Relaxed structures from a DFT study of Zn on Ga's site next to Zn on Ga's site in InGaZnO4 (P2/m)

They can include metastable forms and reference structures, such as a clean host or a free molecule. Learned potentials proposed many of the starting structures, and made any amorphous part.

A periodic cell (Ga22In24O96Zn26, charge -1, net moment 1 μB), relaxed in DD-r2SCAN (24.7% exact exchange):
168
Lattice="-9.4467 3.2725 -8.5453 -1.9887 -9.8174 8.5453 -7.7065 6.545 8.5453" pbc="T T T"
O -11.388 4.902 -5.395
O -8.552 3.279 -5.269
In -7.592 1.646 -4.255
In -10.442 3.271 -4.261
In -10.438 0 -4.223
O -6.593 -0.002 -3.322
O -12.345 3.273 -3.284
O -9.5 -1.656 -3.158
O -9.5 1.653 -3.156
Zn -6.657 -0.003 -1.389
Zn -12.366 0 -1.303
Zn -12.364 3.272 -1.304
Zn -12.372 6.539 -1.315
Ga -9.503 -1.638 -1.184
Ga -9.502 1.635 -1.181
Ga -3.784 1.636 -1.235
Zn -6.663 3.273 -1.239
Ga -9.508 4.921 -1.244
Ga -15.22 8.174 -1.233
O -10.407 -3.308 -1.084
O -10.418 -0.001 -1.13
O -10.408 3.302 -1.082
O -7.651 -1.604 -0.985
O -4.705 0 -1.006
O -7.651 1.597 -0.978
O -13.376 1.638 -0.912
O -13.379 4.909 -0.908
O -9.601 -1.643 0.83
O -9.603 1.644 0.836
O -9.478 -4.919 0.914
O -3.752 -1.654 0.926
O -3.755 1.653 0.917
O -15.207 4.912 0.924
O -9.485 4.911 0.922
O -15.208 8.177 0.923
O -6.7 -3.401 0.959
O -12.468 -3.282 1.024
O -12.477 -0.001 1.033
O -1.03 -0.001 1.031
O -12.475 3.275 1.033
O -6.693 3.393 0.961
O -12.474 6.541 1.048
O -6.674 0 1.098
Ga -7.65 -4.943 1.239
Ga -13.361 -1.639 1.215
Ga -1.925 -1.639 1.237
Ga -13.364 1.635 1.231
Ga -13.374 4.903 1.229
Zn -10.498 -6.544 1.306
Zn -10.499 -3.282 1.299
Zn -4.794 -3.283 1.301
Zn -7.706 -1.745 1.255
Zn -10.499 -0.001 1.308
Zn -4.696 0 1.308
Zn -7.707 1.744 1.263
Zn -10.51 3.277 1.309
Zn -16.218 6.545 1.325
O -13.366 -1.643 3.147
O -7.661 -4.919 3.169
O -7.644 -1.624 3.242
O -1.935 -1.638 3.161
O -13.37 1.635 3.161
O -13.377 4.894 3.155
O -7.66 4.913 3.158
O -13.38 8.194 3.156
O -10.53 -3.271 3.274
O -4.83 -3.267 3.274
O -10.532 0.001 3.283
O -4.845 0.002 3.266
O -7.648 1.632 3.25
O -16.256 3.261 3.277
O -10.545 3.274 3.286
O -4.824 3.268 3.28
O -16.266 6.542 3.29
O -10.535 6.547 3.26
In -12.427 6.545 4.229
In -6.722 -6.543 4.302
In -9.57 -4.909 4.292
In -3.859 -4.905 4.262
In -12.425 -3.271 4.253
In -6.716 -3.265 4.278
In -15.287 -1.642 4.264
In -9.559 -1.634 4.283
In -3.86 -1.637 4.266
In -12.421 -0.003 4.263
In -6.724 0.001 4.329
In -15.285 1.629 4.289
In -9.562 1.639 4.29
In -3.857 1.635 4.269
In -12.432 3.27 4.291
In -6.716 3.268 4.284
In -15.296 4.895 4.291
In -9.572 4.912 4.271
O -8.606 -6.545 5.296
O -2.897 -6.543 5.26
O -14.312 -3.276 5.263
O -8.602 -3.279 5.286
O -2.903 -3.272 5.263
O -14.308 -0.019 5.26
O -8.625 0.002 5.319
O -14.315 3.262 5.287
O -8.609 3.297 5.291
O -5.772 -8.199 5.383
O -11.5 -4.891 5.37
O -5.767 -4.898 5.39
O -11.488 -1.64 5.389
O -5.75 -1.634 5.413
O -17.217 1.613 5.361
O -11.484 1.631 5.392
O -5.747 1.637 5.414
O -11.491 4.927 5.385
Zn -2.918 -6.551 7.235
Zn -8.639 -3.262 7.25
Zn -14.36 -0.016 7.236
Zn -8.64 6.544 7.231
Ga -5.764 -4.91 7.32
Ga -11.492 -1.63 7.314
Ga -5.76 -1.636 7.334
Zn -8.642 0.008 7.276
Ga -17.212 1.618 7.295
Ga -11.487 1.639 7.321
Ga -5.765 1.637 7.335
Zn -14.371 3.265 7.3
Zn -8.642 3.281 7.256
Ga -11.49 4.91 7.312
O -6.654 -6.547 7.484
O -12.401 -3.261 7.523
O -6.669 -3.272 7.526
O -18.116 -0.015 7.511
O -12.393 0.004 7.514
O -6.668 0 7.526
O -12.374 3.276 7.494
O -6.673 3.27 7.517
O -3.941 -8.189 7.614
O -9.679 -4.876 7.586
O -3.931 -4.913 7.62
O -15.38 -1.654 7.618
O -9.666 -1.629 7.636
O -15.393 1.598 7.559
O -9.658 1.647 7.635
O -9.661 4.92 7.623
O -5.744 -4.908 9.461
O -11.482 -1.627 9.471
O -5.751 -1.635 9.468
O -11.468 1.629 9.472
O -8.738 -3.245 9.576
O -14.462 -0.027 9.559
O -8.735 0.01 9.573
O -8.732 3.276 9.569
Ga -3.916 -8.181 9.768
Ga -9.638 -4.879 9.767
Zn -12.489 -3.272 9.83
Zn -6.768 -3.277 9.84
Ga -15.368 -1.647 9.775
Ga -9.65 -1.621 9.768
Zn -12.501 0.006 9.848
Ga -9.641 1.644 9.781
Zn -6.777 -6.534 9.851
Zn -6.767 -0.003 9.857
O -9.651 -1.625 11.695
O -9.641 1.643 11.705
O -6.805 -3.278 11.812
O -12.549 0.003 11.822
In -8.703 -3.276 12.797
In -11.564 -1.632 12.808
In -8.702 0.001 12.828
O -10.591 -3.264 13.806
O -7.758 -4.911 13.929

A periodic cell (Ga22In24O96Zn26, charge +1, net moment 3 μB), relaxed in HSEsol:
168
Lattice="-9.4319 3.2695 -8.5301 -1.9852 -9.8084 8.5301 -7.6937 6.5389 8.5301" pbc="T T T"
O -11.354 4.897 -5.392
O -8.548 3.27 -5.264
In -7.576 1.641 -4.266
In -10.42 -0.002 -4.219
In -10.422 3.274 -4.231
O -6.589 0.002 -3.251
O -12.351 3.295 -3.286
O -9.478 -1.64 -3.136
O -9.462 1.637 -3.126
Zn -12.358 0.008 -1.308
Zn -6.685 0.026 -1.305
Zn -12.355 3.275 -1.317
Zn -6.653 3.287 -1.306
Zn -12.349 6.534 -1.32
Ga -9.495 -1.63 -1.207
Ga -9.495 1.642 -1.205
Ga -3.784 1.71 -1.243
Ga -9.489 4.903 -1.221
Ga -15.188 8.163 -1.225
O -10.392 -3.268 -1.02
O -10.402 0.004 -1.038
O -10.405 3.275 -1.036
O -7.651 -1.628 -0.902
O -4.747 0.121 -0.885
O -13.361 1.644 -0.934
O -7.661 1.657 -0.896
O -13.352 4.904 -0.915
O -9.481 -4.905 0.916
O -9.48 -1.624 0.912
O -3.813 -1.632 0.863
O -1.007 0.052 0.913
O -9.486 1.638 0.915
O -3.767 1.678 0.932
O -15.191 4.893 0.902
O -9.476 4.897 0.92
O -15.199 8.16 0.902
O -6.741 -3.273 1.024
O -12.448 -3.248 1.021
O -12.449 0.012 1.023
O -6.743 0.015 1.035
O -12.45 3.268 1.038
O -6.739 3.284 1.028
O -12.448 6.532 1.046
Ga -7.651 -4.919 1.217
Zn -4.772 -3.293 1.212
Ga -13.357 -1.62 1.217
Ga -7.647 -1.629 1.218
Zn -4.773 0.028 1.206
Ga -13.359 1.639 1.218
Ga -7.652 1.658 1.225
Ga -13.36 4.901 1.207
Zn -10.496 -6.545 1.3
Zn -10.49 -3.268 1.294
Zn -1.897 -1.637 1.329
Zn -10.496 0.006 1.31
Zn -10.494 3.272 1.302
Zn -16.197 6.524 1.313
O -7.641 -4.903 3.141
O -13.357 -1.628 3.147
O -7.641 -1.633 3.137
O -4.794 -0.011 3.149
O -13.375 4.902 3.145
O -13.368 8.175 3.145
O -4.796 -3.262 3.157
O -13.365 1.635 3.153
O -7.65 1.648 3.153
O -7.654 4.905 3.169
O -10.525 -3.264 3.261
O -1.909 -1.638 3.261
O -10.531 0.009 3.278
O -16.221 3.271 3.282
O -10.52 3.265 3.274
O -4.825 3.279 3.261
O -16.233 6.537 3.281
O -10.519 6.536 3.273
In -3.837 -4.919 4.223
In -6.702 -3.267 4.232
In -3.826 -1.635 4.239
In -6.701 0.001 4.224
In -3.837 1.65 4.217
In -12.421 3.268 4.227
In -12.422 6.54 4.219
In -6.71 -6.537 4.254
In -9.561 -4.901 4.255
In -12.409 -3.265 4.254
In -15.266 -1.628 4.261
In -9.562 -1.635 4.265
In -12.419 -0.003 4.261
In -15.267 1.633 4.279
In -9.56 1.634 4.281
In -6.704 3.271 4.282
In -15.267 4.906 4.277
In -9.559 4.9 4.271
O -14.295 -3.268 5.245
O -8.581 -3.269 5.244
O -8.578 -0.006 5.247
O -8.588 -6.534 5.257
O -2.878 -6.537 5.252
O -5.743 -4.88 5.336
O -2.92 -3.293 5.25
O -5.731 -1.633 5.315
O -14.296 0.002 5.27
O -5.736 1.601 5.332
O -14.281 3.275 5.287
O -8.599 3.267 5.295
O -5.788 -8.187 5.38
O -11.469 -4.897 5.378
O -11.47 -1.635 5.378
O -17.176 1.643 5.384
O -11.494 1.649 5.388
O -11.505 4.905 5.351
Zn -2.915 -6.504 7.221
Zn -8.626 -3.276 7.215
Zn -14.343 -0.014 7.234
Zn -8.616 -0.04 7.218
Zn -14.373 3.258 7.233
Ga -5.757 -4.867 7.282
Ga -11.467 -1.662 7.307
Ga -5.753 -1.629 7.275
Ga -17.18 1.637 7.313
Ga -11.473 1.562 7.292
Ga -5.743 1.615 7.28
Zn -8.583 3.173 7.275
Zn -11.557 4.906 7.28
Zn -8.592 6.62 7.279
O -6.629 3.244 7.447
O -6.676 -6.485 7.486
O -12.385 -3.28 7.509
O -6.666 -3.246 7.459
O -18.055 -0.002 7.482
O -12.386 -0.041 7.522
O -6.658 -0.008 7.462
O -9.587 4.893 7.467
O -3.954 -8.119 7.589
O -9.644 -4.895 7.613
O -3.935 -4.887 7.609
O -9.638 -1.652 7.612
O -15.341 -1.649 7.619
O -15.349 1.623 7.624
O -9.658 1.571 7.599
O -12.434 3.15 7.651
O -5.757 -4.875 9.436
O -5.754 -1.631 9.432
O -8.689 3.215 9.446
O -11.452 -1.654 9.453
O -11.453 1.601 9.481
O -8.715 -3.275 9.562
O -14.436 -0.011 9.557
O -8.71 -0.023 9.566
Ga -3.902 -8.16 9.745
Ga -15.348 -1.646 9.739
Zn -6.773 -6.494 9.828
Ga -9.631 -4.897 9.764
Zn -12.474 -3.28 9.828
Zn -6.763 -3.252 9.844
Ga -9.623 -1.649 9.764
Zn -12.481 -0.038 9.83
Zn -6.755 -0.004 9.84
Ga -9.601 1.62 9.753
O -9.633 -1.648 11.698
O -9.607 1.642 11.679
O -6.807 -3.262 11.809
O -12.515 -0.019 11.799
In -8.69 -3.272 12.818
In -11.542 -1.644 12.813
In -8.682 -0.004 12.794
O -10.588 -3.28 13.831
O -7.739 -4.907 13.904

A periodic cell (Ga22In24O96Zn26, net moment 2 μB), relaxed in HSEsol:
168
Lattice="-9.4319 3.2695 -8.5301 -1.9852 -9.8084 8.5301 -7.6937 6.5389 8.5301" pbc="T T T"
O -11.348 4.894 -5.375
O -8.547 3.267 -5.255
In -7.572 1.634 -4.263
In -10.42 -0.004 -4.213
In -10.42 3.274 -4.219
O -6.594 -0.002 -3.274
O -12.326 3.289 -3.254
O -9.473 -1.642 -3.139
O -9.463 1.636 -3.124
Zn -12.352 0 -1.288
Zn -6.651 0.011 -1.31
Zn -12.35 3.271 -1.292
Zn -6.644 3.271 -1.298
Zn -12.347 6.54 -1.315
Ga -9.482 -1.635 -1.209
Ga -9.482 1.634 -1.201
Ga -3.794 1.652 -1.225
Ga -9.482 4.905 -1.213
Ga -15.186 8.172 -1.225
O -10.391 -3.269 -1.023
O -10.391 -0.002 -1.032
O -10.39 3.272 -1.024
O -7.645 -1.63 -0.904
O -4.73 0.066 -0.922
O -13.363 1.637 -0.919
O -7.65 1.641 -0.899
O -13.353 4.908 -0.912
O -9.476 -4.904 0.916
O -9.483 -1.632 0.916
O -0.984 0.065 0.925
O -9.483 1.631 0.913
O -3.746 1.681 0.944
O -15.186 4.898 0.9
O -9.473 4.901 0.92
O -15.191 8.169 0.906
O -12.439 -3.253 1.029
O -3.762 -1.633 1.007
O -12.443 0.004 1.023
O -12.446 3.267 1.026
O -6.738 3.273 1.038
O -12.445 6.541 1.033
O -6.763 -3.272 1.054
O -6.767 0.009 1.069
Ga -7.648 -4.911 1.224
Ga -13.353 -1.628 1.221
Ga -7.65 -1.633 1.227
Ga -13.354 1.634 1.215
Ga -7.652 1.646 1.236
Ga -13.354 4.905 1.202
Zn -10.48 -6.536 1.31
Zn -10.485 -3.271 1.301
Zn -4.803 -3.339 1.256
Zn -1.809 -1.636 1.333
Zn -10.489 -0.001 1.316
Zn -4.804 0.074 1.256
Zn -10.486 3.267 1.294
Zn -16.185 6.527 1.311
O -13.359 1.628 3.143
O -13.373 4.903 3.126
O -13.363 8.181 3.14
O -7.644 -4.913 3.154
O -4.801 -3.253 3.232
O -13.352 -1.631 3.151
O -7.651 -1.637 3.156
O -4.8 -0.017 3.232
O -7.655 1.654 3.169
O -7.647 4.905 3.165
O -10.522 -3.271 3.27
O -1.919 -1.636 3.257
O -10.526 0.001 3.28
O -10.509 3.25 3.255
O -16.232 3.271 3.268
O -4.826 3.274 3.274
O -16.242 6.541 3.276
O -10.508 6.558 3.254
In -3.843 -4.903 4.239
In -6.697 -3.269 4.245
In -6.698 -0.002 4.24
In -3.843 1.634 4.238
In -12.416 3.265 4.22
In -9.562 4.904 4.242
In -12.416 6.543 4.215
In -6.704 -6.54 4.27
In -9.554 -4.906 4.265
In -12.408 -3.269 4.261
In -15.265 -1.632 4.259
In -9.556 -1.637 4.273
In -3.842 -1.635 4.29
In -12.413 -0.001 4.27
In -15.267 1.636 4.267
In -9.561 1.635 4.293
In -6.706 3.271 4.292
In -15.264 4.905 4.264
O -8.589 -6.541 5.264
O -2.876 -6.531 5.256
O -14.295 -3.27 5.252
O -8.58 -3.275 5.257
O -2.896 -3.289 5.278
O -14.299 0.001 5.262
O -8.578 -0.004 5.257
O -14.289 3.272 5.256
O -8.604 3.286 5.299
O -11.485 4.905 5.275
O -5.781 -8.186 5.375
O -11.462 -4.898 5.389
O -5.752 -4.894 5.364
O -11.469 -1.638 5.38
O -5.757 -1.636 5.366
O -17.177 1.643 5.377
O -11.488 1.645 5.376
O -5.749 1.616 5.362
Zn -2.918 -6.516 7.224
Zn -8.625 -3.278 7.223
Zn -14.336 0.001 7.23
Zn -8.625 -0.026 7.225
Zn -14.341 3.267 7.222
Zn -11.595 4.906 7.198
Ga -5.763 -4.893 7.298
Ga -11.468 -1.641 7.311
Ga -5.764 -1.635 7.3
Ga -17.173 1.641 7.307
Ga -11.487 1.619 7.305
Ga -5.752 1.623 7.295
Zn -8.6 3.196 7.275
Zn -8.601 6.609 7.276
O -6.673 -6.517 7.498
O -12.378 -3.274 7.509
O -6.669 -3.265 7.496
O -18.058 0.003 7.478
O -12.382 -0.016 7.503
O -6.666 -0.004 7.494
O -6.637 3.26 7.463
O -9.642 4.902 7.525
O -3.951 -8.131 7.583
O -9.635 -4.905 7.621
O -3.936 -4.897 7.622
O -9.635 -1.652 7.61
O -15.338 -1.638 7.616
O -15.345 1.634 7.615
O -9.658 1.588 7.587
O -12.42 3.205 7.606
O -11.453 -1.642 9.439
O -5.754 -1.634 9.44
O -5.754 -4.887 9.451
O -11.438 1.592 9.479
O -8.674 3.203 9.453
O -8.721 -3.274 9.566
O -14.43 -0.001 9.555
O -8.716 -0.022 9.563
Ga -15.339 -1.635 9.74
Ga -3.902 -8.158 9.756
Zn -6.764 -6.513 9.836
Ga -9.625 -4.904 9.762
Zn -12.469 -3.269 9.819
Zn -6.765 -3.261 9.838
Ga -9.626 -1.646 9.764
Zn -12.471 -0.023 9.838
Zn -6.76 -0.001 9.829
Ga -9.61 1.618 9.757
O -9.637 -1.645 11.697
O -9.608 1.647 11.686
O -6.809 -3.264 11.805
O -12.514 -0.008 11.806
In -8.692 -3.269 12.817
In -11.546 -1.636 12.823
In -8.685 0.001 12.792
O -10.588 -3.286 13.829
O -7.739 -4.902 13.906

A periodic cell (Ga22In24O96Zn26, charge -1, net moment 1 μB), relaxed in HSEsol:
168
Lattice="-9.4319 3.2695 -8.5301 -1.9852 -9.8084 8.5301 -7.6937 6.5389 8.5301" pbc="T T T"
O -11.371 4.899 -5.385
O -8.536 3.271 -5.255
In -10.427 3.269 -4.257
In -10.424 0 -4.222
In -7.579 1.643 -4.223
O -6.582 -0.002 -3.277
O -12.331 3.271 -3.282
O -9.494 -1.654 -3.153
O -9.496 1.652 -3.151
Zn -12.349 0.002 -1.304
Zn -6.644 -0.003 -1.33
Zn -12.348 3.271 -1.307
Zn -12.355 6.533 -1.312
Ga -9.492 -1.638 -1.183
Ga -9.493 1.634 -1.18
Ga -3.775 1.637 -1.231
Zn -6.65 3.275 -1.238
Ga -9.496 4.917 -1.239
Ga -15.196 8.165 -1.226
O -10.396 -3.304 -1.078
O -10.409 -0.001 -1.122
O -10.401 3.298 -1.078
O -7.64 -1.614 -1.005
O -4.69 0 -1.015
O -7.64 1.607 -0.999
O -13.351 1.639 -0.906
O -13.354 4.904 -0.902
O -9.577 -1.64 0.827
O -9.578 1.641 0.832
O -9.47 -4.915 0.91
O -3.753 -1.648 0.917
O -3.755 1.648 0.91
O -15.186 4.908 0.92
O -9.475 4.906 0.916
O -15.188 8.167 0.918
O -6.689 -3.385 0.953
O -12.444 -3.277 1.021
O -12.451 0 1.03
O -6.666 0.002 1.012
O -1.022 -0.001 1.03
O -12.451 3.274 1.036
O -6.682 3.378 0.954
O -12.45 6.534 1.049
Ga -7.637 -4.934 1.228
Ga -13.339 -1.637 1.211
Ga -1.922 -1.637 1.229
Ga -13.341 1.634 1.227
Ga -13.353 4.9 1.235
Zn -10.479 -6.54 1.31
Zn -10.48 -3.275 1.295
Zn -4.786 -3.28 1.295
Zn -7.681 -1.722 1.253
Zn -10.479 -0.001 1.301
Zn -4.714 0.001 1.297
Zn -7.682 1.722 1.262
Zn -10.49 3.27 1.304
Zn -16.189 6.539 1.335
O -13.346 -1.64 3.143
O -7.649 -4.911 3.161
O -7.631 -1.618 3.232
O -1.935 -1.637 3.154
O -4.841 0.002 3.249
O -13.35 1.633 3.157
O -7.635 1.629 3.242
O -13.361 4.895 3.162
O -7.647 4.907 3.151
O -13.364 8.18 3.162
O -10.514 -3.268 3.266
O -4.822 -3.265 3.263
O -10.515 0.001 3.273
O -16.226 3.263 3.277
O -10.527 3.27 3.277
O -4.816 3.266 3.269
O -16.23 6.536 3.296
O -10.522 6.54 3.257
In -12.406 -3.268 4.247
In -12.41 6.539 4.24
In -6.711 -6.535 4.289
In -9.555 -4.903 4.28
In -3.853 -4.901 4.253
In -6.705 -3.261 4.267
In -15.262 -1.64 4.256
In -9.545 -1.631 4.272
In -3.854 -1.635 4.252
In -12.401 -0.003 4.256
In -6.714 0.002 4.32
In -15.261 1.628 4.281
In -9.546 1.636 4.28
In -3.852 1.635 4.255
In -12.411 3.266 4.283
In -6.705 3.265 4.276
In -15.271 4.892 4.309
In -9.556 4.907 4.26
O -8.588 -6.53 5.289
O -2.893 -6.538 5.251
O -14.291 -3.273 5.253
O -8.589 -3.274 5.274
O -2.901 -3.268 5.252
O -14.286 -0.019 5.252
O -8.613 0.002 5.309
O -14.289 3.252 5.283
O -8.595 3.292 5.28
O -5.759 -8.185 5.372
O -11.481 -4.888 5.36
O -5.757 -4.892 5.377
O -11.468 -1.638 5.378
O -5.738 -1.632 5.398
O -17.187 1.612 5.354
O -11.463 1.627 5.381
O -5.735 1.634 5.4
O -11.467 4.917 5.375
Zn -2.914 -6.544 7.221
Zn -8.625 -3.258 7.234
Zn -14.338 -0.019 7.223
Zn -8.625 3.276 7.242
Zn -8.625 6.537 7.218
Ga -5.755 -4.903 7.307
Ga -11.475 -1.63 7.304
Ga -5.752 -1.633 7.321
Zn -8.627 0.007 7.262
Ga -17.186 1.615 7.288
Ga -11.467 1.635 7.31
Ga -5.756 1.636 7.323
Zn -14.345 3.257 7.289
Ga -11.468 4.902 7.302
O -6.646 -6.538 7.473
O -12.387 -3.258 7.51
O -6.662 -3.267 7.511
O -18.091 -0.016 7.499
O -12.378 0.003 7.504
O -6.661 0.001 7.511
O -12.356 3.271 7.482
O -6.666 3.266 7.502
O -3.927 -8.181 7.606
O -9.66 -4.869 7.579
O -3.92 -4.907 7.609
O -15.35 -1.653 7.61
O -9.645 -1.628 7.626
O -15.364 1.593 7.561
O -9.636 1.645 7.627
O -9.636 4.912 7.617
O -5.739 -4.902 9.44
O -5.746 -1.632 9.448
O -11.453 1.627 9.45
O -11.467 -1.628 9.45
O -14.435 -0.028 9.549
O -8.718 -3.245 9.558
O -8.714 0.008 9.556
O -8.709 3.273 9.556
Ga -3.91 -8.174 9.746
Ga -9.621 -4.88 9.744
Ga -9.632 -1.622 9.749
Zn -6.766 -6.528 9.829
Zn -12.47 -3.271 9.817
Zn -6.756 -3.272 9.823
Ga -15.343 -1.646 9.765
Zn -12.48 0.004 9.83
Zn -6.754 -0.001 9.846
Ga -9.623 1.642 9.76
O -9.634 -1.626 11.675
O -9.627 1.64 11.684
O -6.794 -3.275 11.791
O -12.526 0.003 11.798
In -8.688 -3.274 12.776
In -11.545 -1.632 12.785
In -8.688 -0.001 12.804
O -10.574 -3.263 13.782
O -7.743 -4.907 13.903
